Relaxed structures: P63mc BeO(11-20) on C2/c Nb2O5(001)

3 cells of BeO(11-20) on 2 of Nb2O5(001), with [1-100] along [010]; the film is strained by +4.5% and −2.5% in the plane and −0.4% along its normal. The learned potential PET-MAD placed the film on the substrate, for up to three pairs of terminations. DFT then relaxed up to 6 Å on each side of the interface, with the rest of the substrate held and the rest of the film rigid, and the same atoms of each slab alone.

The interface (72 Be, 28 Nb and 142 O atoms), relaxed in r2SCAN+rVV10:
242
Lattice="4.868 0 0 0 12.77 0 0 0 48" pbc="T T F"
O 4.671 0.32 6.747
O 2.237 6.705 6.747
O 2.279 1.423 7.694
O 4.713 7.808 7.694
O 0.837 4.542 7.901
O 3.271 10.927 7.901
Nb 3.737 0.073 8.143
Nb 1.303 6.458 8.143
Nb 1.222 2.748 8.491
Nb 3.656 9.133 8.491
O 4.513 1.913 9.048
O 2.079 8.298 9.048
O 2.74 5.799 9.452
O 0.306 12.184 9.452
O 2.129 3 9.992
O 4.563 9.386 9.992
O 2.753 0.402 10.401
O 0.319 6.787 10.401
O 4.367 3.965 10.984
Nb 3.683 5.736 11.012
O 1.933 10.35 10.984
Nb 1.25 12.121 11.012
Nb 3.684 2.138 11.079
Nb 1.25 8.523 11.079
O 0.351 1.166 11.708
O 2.785 7.551 11.708
O 2.153 5.054 12.216
O 4.587 11.439 12.216
O 2.71 2.166 12.576
O 0.276 8.551 12.576
O 4.516 6.043 13.086
O 2.082 12.428 13.086
Nb 1.175 1.456 13.743
O 0.486 3.24 13.739
Nb 1.175 5.024 13.735
Nb 3.609 7.841 13.743
O 2.92 9.625 13.739
Nb 3.609 11.409 13.735
O 4.516 0.438 14.391
O 2.082 6.823 14.391
O 2.71 4.315 14.901
O 0.276 10.7 14.901
O 2.158 1.446 15.254
O 4.592 7.831 15.254
O 0.352 5.323 15.764
O 2.786 11.708 15.764
Nb 3.693 0.736 16.42
O 4.382 2.52 16.416
Nb 3.693 4.304 16.412
Nb 1.259 7.121 16.42
O 1.948 8.905 16.416
Nb 1.259 10.689 16.412
O 2.786 6.103 17.068
O 0.352 12.488 17.068
O 2.158 3.595 17.578
O 4.592 9.98 17.578
O 2.71 0.726 17.931
O 0.276 7.111 17.931
O 4.516 4.603 18.441
O 2.082 10.988 18.441
Nb 1.175 0.016 19.097
O 0.486 1.8 19.093
Nb 1.175 3.584 19.089
Nb 3.609 6.401 19.097
O 2.92 8.185 19.093
Nb 3.609 9.969 19.089
O 2.082 5.382 19.745
O 4.516 11.768 19.745
O 2.671 2.916 20.323
O 0.265 9.289 20.319
O 2.178 0.032 20.576
O 4.616 6.429 20.569
O 0.313 3.895 21.117
O 2.768 10.278 21.098
O 1.994 7.408 21.735
O 4.41 1.012 21.753
Nb 3.691 2.725 21.811
Nb 1.244 5.596 21.761
Nb 1.289 9.142 21.796
Nb 3.652 11.975 21.796
O 0.236 11.037 22.736
O 2.657 4.715 22.79
O 2.194 2.143 23.001
O 4.71 8.406 22.959
O 0.074 5.823 23.111
O 2.505 12.207 23.144
O 4.619 3.168 23.596
O 2.361 9.562 23.601
Nb 3.855 4.92 24.538
Nb 3.756 8.694 24.476
Nb 1.289 2.49 24.568
Nb 1.299 11.371 24.617
O 0.912 0.652 25.035
O 3.278 6.888 24.951
O 0.779 4.702 25.131
O 0.528 9.584 25.14
O 2.894 3.212 25.32
O 2.872 11.314 25.396
Be 0.26 0.387 26.621
O 0.38 2.877 26.636
O 3.751 5.123 26.631
O 3.606 9.301 26.627
O 0.372 11.54 26.581
O 3.647 0.879 26.674
Be 3.657 2.419 26.663
Be 0.431 4.491 26.686
Be 3.774 6.733 26.669
O 0.367 7.308 26.656
Be 0.352 8.864 26.692
Be 3.683 10.94 26.697
Be 2.832 0.343 27.903
O 1.225 0.816 27.926
Be 2.83 4.582 27.931
O 1.255 5.086 27.91
Be 1.215 6.733 27.87
O 2.813 7.207 27.905
Be 2.795 8.825 27.929
O 1.224 9.389 27.929
Be 1.239 11.011 27.931
Be 1.223 2.42 27.95
O 2.811 2.975 27.955
O 2.832 11.47 27.964
Be 0.391 0.336 29.271
O 3.66 0.834 29.294
Be 3.648 2.453 29.283
O 0.389 2.963 29.276
Be 0.409 4.589 29.276
O 3.673 5.093 29.261
Be 3.656 6.722 29.268
O 0.394 7.218 29.272
Be 0.393 8.845 29.276
O 3.655 9.339 29.268
Be 3.648 10.973 29.292
O 0.384 11.476 29.268
Be 2.836 0.333 30.609
O 1.231 0.833 30.609
Be 1.216 2.459 30.612
O 2.82 2.966 30.614
Be 2.84 4.59 30.606
O 1.235 5.091 30.603
Be 1.215 6.72 30.601
O 2.821 7.217 30.602
Be 2.835 8.844 30.609
O 1.229 9.347 30.605
Be 1.215 10.976 30.608
O 2.817 11.471 30.617
Be 0.405 0.332 31.944
O 3.664 0.834 31.944
Be 3.65 2.46 31.944
O 0.386 2.963 31.944
Be 0.405 4.588 31.944
O 3.664 5.091 31.944
Be 3.65 6.716 31.944
O 0.386 7.22 31.944
Be 0.405 8.845 31.944
O 3.664 9.348 31.944
Be 3.65 10.973 31.944
O 0.386 11.476 31.944
Be 2.839 0.332 33.283
O 1.23 0.834 33.283
Be 1.216 2.46 33.283
O 2.82 2.963 33.283
Be 2.839 4.588 33.283
O 1.23 5.091 33.283
Be 1.216 6.716 33.283
O 2.82 7.22 33.283
Be 2.839 8.845 33.283
O 1.23 9.348 33.283
Be 1.216 10.973 33.283
O 2.82 11.476 33.283
Be 0.405 0.332 34.622
O 3.664 0.834 34.622
Be 3.65 2.46 34.622
O 0.386 2.963 34.622
Be 0.405 4.588 34.622
O 3.664 5.091 34.622
Be 3.65 6.716 34.622
O 0.386 7.22 34.622
Be 0.405 8.845 34.622
O 3.664 9.348 34.622
Be 3.65 10.973 34.622
O 0.386 11.476 34.622
Be 2.839 0.332 35.961
O 1.23 0.834 35.961
Be 1.216 2.46 35.961
O 2.82 2.963 35.961
Be 2.839 4.588 35.961
O 1.23 5.091 35.961
Be 1.216 6.716 35.961
O 2.82 7.22 35.961
Be 2.839 8.845 35.961
O 1.23 9.348 35.961
Be 1.216 10.973 35.961
O 2.82 11.476 35.961
Be 0.405 0.332 37.3
O 3.664 0.834 37.3
Be 3.65 2.46 37.3
O 0.386 2.963 37.3
Be 0.405 4.588 37.3
O 3.664 5.091 37.3
Be 3.65 6.716 37.3
O 0.386 7.22 37.3
Be 0.405 8.845 37.3
O 3.664 9.348 37.3
Be 3.65 10.973 37.3
O 0.386 11.476 37.3
Be 2.832 0.329 38.612
O 1.227 0.833 38.628
Be 1.218 2.458 38.612
O 2.824 2.961 38.628
Be 2.832 4.586 38.612
O 1.227 5.09 38.628
Be 1.218 6.715 38.612
O 2.824 7.217 38.628
Be 2.832 8.843 38.612
O 1.227 9.346 38.628
Be 1.218 10.971 38.612
O 2.824 11.474 38.628
Be 0.385 0.334 40.019
O 3.663 0.835 39.987
Be 3.666 2.462 40.018
O 0.388 2.965 39.988
Be 0.385 4.591 40.019
O 3.663 5.092 39.987
Be 3.666 6.718 40.018
O 0.388 7.221 39.988
Be 0.385 8.847 40.019
O 3.663 9.349 39.987
Be 3.666 10.975 40.018
O 0.388 11.478 39.988
Be 2.653 0.234 41.078
Be 1.4 2.363 41.077
Be 2.653 4.491 41.078
Be 1.4 6.62 41.077
Be 2.653 8.748 41.078
Be 1.4 10.876 41.077
O 1.259 0.866 41.258
O 2.793 2.994 41.259
O 1.259 5.122 41.258
O 2.793 7.251 41.259
O 1.259 9.379 41.258
O 2.793 11.508 41.259

The strained slab of P63mc BeO(11-20) alone (72 Be and 72 O atoms), relaxed in r2SCAN+rVV10:
144
Lattice="4.868 0 0 0 12.77 0 0 0 28" pbc="T T F"
O 3.697 0.871 6.689
O 0.355 2.999 6.689
O 3.697 5.127 6.689
O 0.355 7.255 6.689
O 3.697 9.384 6.689
O 0.355 11.512 6.689
Be 0.221 0.239 6.861
Be 3.831 2.367 6.861
Be 0.221 4.495 6.861
Be 3.831 6.624 6.862
Be 0.221 8.752 6.862
Be 3.831 10.881 6.862
Be 2.82 0.341 7.922
Be 1.232 2.469 7.922
Be 2.82 4.597 7.922
Be 1.232 6.726 7.922
Be 2.82 8.854 7.922
Be 1.232 10.983 7.922
O 1.228 0.841 7.956
O 2.824 2.969 7.957
O 1.228 5.097 7.956
O 2.824 7.226 7.957
O 1.229 9.354 7.957
O 2.824 11.482 7.957
Be 0.401 0.338 9.336
O 3.661 0.839 9.322
Be 3.651 2.466 9.336
O 0.391 2.967 9.322
Be 0.401 4.595 9.336
O 3.661 5.095 9.322
Be 3.651 6.723 9.336
O 0.391 7.223 9.322
Be 0.401 8.851 9.336
O 3.661 9.352 9.322
Be 3.651 10.98 9.336
O 0.391 11.48 9.322
Be 2.838 0.34 10.65
O 1.233 0.84 10.654
Be 1.215 2.468 10.65
O 2.819 2.968 10.654
Be 2.838 4.596 10.65
O 1.233 5.097 10.654
Be 1.215 6.725 10.65
O 2.819 7.225 10.654
Be 2.838 8.853 10.65
O 1.233 9.353 10.654
Be 1.215 10.982 10.65
O 2.819 11.482 10.654
Be 0.405 0.337 11.989
O 3.664 0.84 11.989
Be 3.651 2.465 11.989
O 0.386 2.968 11.989
Be 0.405 4.594 11.989
O 3.664 5.096 11.989
Be 3.651 6.722 11.989
O 0.386 7.225 11.989
Be 0.405 8.85 11.989
O 3.664 9.353 11.989
Be 3.651 10.978 11.989
O 0.386 11.482 11.989
Be 2.839 0.337 13.328
O 1.23 0.84 13.328
Be 1.216 2.465 13.328
O 2.82 2.968 13.328
Be 2.839 4.594 13.328
O 1.23 5.096 13.328
Be 1.216 6.722 13.328
O 2.82 7.225 13.328
Be 2.839 8.85 13.328
O 1.23 9.353 13.328
Be 1.216 10.978 13.328
O 2.82 11.482 13.328
Be 0.405 0.337 14.667
O 3.664 0.84 14.667
Be 3.651 2.465 14.667
O 0.386 2.968 14.667
Be 0.405 4.594 14.667
O 3.664 5.096 14.667
Be 3.651 6.722 14.667
O 0.386 7.225 14.667
Be 0.405 8.85 14.667
O 3.664 9.353 14.667
Be 3.651 10.978 14.667
O 0.386 11.482 14.667
Be 2.839 0.337 16.006
O 1.23 0.84 16.006
Be 1.216 2.465 16.006
O 2.82 2.968 16.006
Be 2.839 4.594 16.006
O 1.23 5.096 16.006
Be 1.216 6.722 16.006
O 2.82 7.225 16.006
Be 2.839 8.85 16.006
O 1.23 9.353 16.006
Be 1.216 10.978 16.006
O 2.82 11.482 16.006
Be 0.405 0.337 17.345
O 3.664 0.84 17.345
Be 3.651 2.465 17.345
O 0.386 2.968 17.345
Be 0.405 4.594 17.345
O 3.664 5.096 17.345
Be 3.651 6.722 17.345
O 0.386 7.225 17.345
Be 0.405 8.85 17.345
O 3.664 9.353 17.345
Be 3.651 10.978 17.345
O 0.386 11.482 17.345
Be 2.833 0.335 18.657
O 1.227 0.838 18.674
Be 1.218 2.463 18.658
O 2.824 2.966 18.673
Be 2.833 4.591 18.657
O 1.227 5.095 18.674
Be 1.218 6.72 18.658
O 2.824 7.223 18.673
Be 2.833 8.848 18.657
O 1.227 9.351 18.674
Be 1.218 10.977 18.658
O 2.824 11.479 18.673
O 3.663 0.841 20.033
O 0.389 2.97 20.033
O 3.663 5.097 20.033
O 0.389 7.227 20.033
O 3.663 9.354 20.033
O 0.389 11.483 20.033
Be 0.385 0.339 20.065
Be 3.666 2.467 20.064
Be 0.385 4.596 20.065
Be 3.666 6.724 20.064
Be 0.385 8.853 20.065
Be 3.666 10.98 20.064
Be 2.653 0.24 21.124
Be 1.4 2.368 21.122
Be 2.653 4.497 21.124
Be 1.4 6.625 21.122
Be 2.653 8.753 21.124
Be 1.4 10.882 21.122
O 1.259 0.871 21.303
O 2.793 2.999 21.304
O 1.259 5.128 21.303
O 2.793 7.256 21.304
O 1.259 9.384 21.303
O 2.793 11.513 21.304
